Relaxed structures from a DFT study of CH4 adsorbed on a free monolayer of WSe2

They can include metastable forms and reference structures, such as a clean host or a free molecule. Learned potentials proposed many of the starting structures, and made any amorphous part.

A slab (CH4Se32W16), relaxed in r2SCAN+rVV10 with the first atom held:
53
Lattice="13.1999 0 0 -6.5999 11.4314 0 0 0 20" pbc="T T F"
Se 1.65 0.953 5
Se 4.95 0.954 5
Se 8.249 0.953 5.002
Se 11.549 0.954 5
Se -0.001 3.811 5
Se 3.3 3.811 5
Se 6.599 3.811 5.002
Se 9.899 3.811 5.002
Se -1.651 6.669 5.002
Se 1.649 6.669 5
Se 4.949 6.669 5.002
Se 8.249 6.669 5.002
Se -3.301 9.526 5
Se -0.001 9.527 5
Se 3.299 9.527 5
Se 6.599 9.526 5
W -0.001 1.906 6.665
W 3.299 1.906 6.665
W 6.599 1.906 6.666
W 9.899 1.906 6.666
W -1.651 4.764 6.666
W 1.649 4.763 6.664
W 4.949 4.764 6.666
W 8.249 4.764 6.667
W -3.301 7.622 6.666
W -0.001 7.622 6.665
W 3.299 7.622 6.665
W 6.599 7.622 6.666
W -4.951 10.479 6.665
W -1.651 10.48 6.664
W 1.649 10.479 6.665
W 4.949 10.48 6.664
Se 1.649 0.953 8.329
Se 4.949 0.953 8.33
Se 8.249 0.953 8.331
Se 11.55 0.953 8.329
Se 0 3.811 8.329
Se 3.298 3.811 8.33
Se 6.599 3.811 8.331
Se 9.899 3.811 8.331
Se -1.65 6.669 8.331
Se 1.649 6.668 8.329
Se 4.948 6.669 8.331
Se 8.249 6.669 8.331
Se -3.301 9.527 8.33
Se -0.003 9.528 8.329
Se 3.3 9.528 8.329
Se 6.599 9.527 8.33
H 0.745 8.048 11.363
H 2.522 8.051 11.367
H 1.631 9.588 11.351
C 1.632 8.566 11.725
H 1.63 8.576 12.813

A slab (CH4Se32W16), relaxed in r2SCAN+rVV10 with the first atom held:
53
Lattice="13.1999 0 0 -6.5999 11.4314 0 0 0 20" pbc="T T F"
Se 1.65 0.953 5
Se 4.949 0.954 4.999
Se 8.25 0.953 5
Se 11.55 0.953 5
Se 0 3.812 5
Se 3.3 3.811 5
Se 6.6 3.812 5
Se 9.9 3.812 5
Se -1.65 6.67 5.001
Se 1.65 6.669 5
Se 4.95 6.669 5
Se 8.25 6.67 5
Se -3.3 9.527 5
Se 0 9.527 5
Se 3.3 9.527 5
Se 6.6 9.527 5
W 0 1.906 6.663
W 3.3 1.905 6.665
W 6.6 1.907 6.663
W 9.9 1.906 6.664
W -1.65 4.764 6.665
W 1.649 4.764 6.664
W 4.95 4.764 6.664
W 8.25 4.764 6.665
W -3.3 7.622 6.665
W 0 7.622 6.665
W 3.3 7.622 6.664
W 6.6 7.622 6.665
W -4.95 10.48 6.665
W -1.65 10.48 6.664
W 1.65 10.48 6.664
W 4.95 10.48 6.664
Se 1.648 0.954 8.329
Se 4.952 0.953 8.328
Se 8.249 0.954 8.329
Se 11.55 0.954 8.329
Se 0 3.811 8.329
Se 3.3 3.812 8.328
Se 6.599 3.811 8.329
Se 9.9 3.811 8.329
Se -1.65 6.669 8.329
Se 1.65 6.669 8.329
Se 4.95 6.669 8.329
Se 8.25 6.669 8.33
Se -3.3 9.528 8.33
Se 0 9.528 8.329
Se 3.3 9.527 8.329
Se 6.6 9.527 8.329
H 3.196 2.153 11.12
H 3.314 0.396 11.356
C 3.575 1.368 11.773
H 4.658 1.451 11.846
H 3.132 1.472 12.761
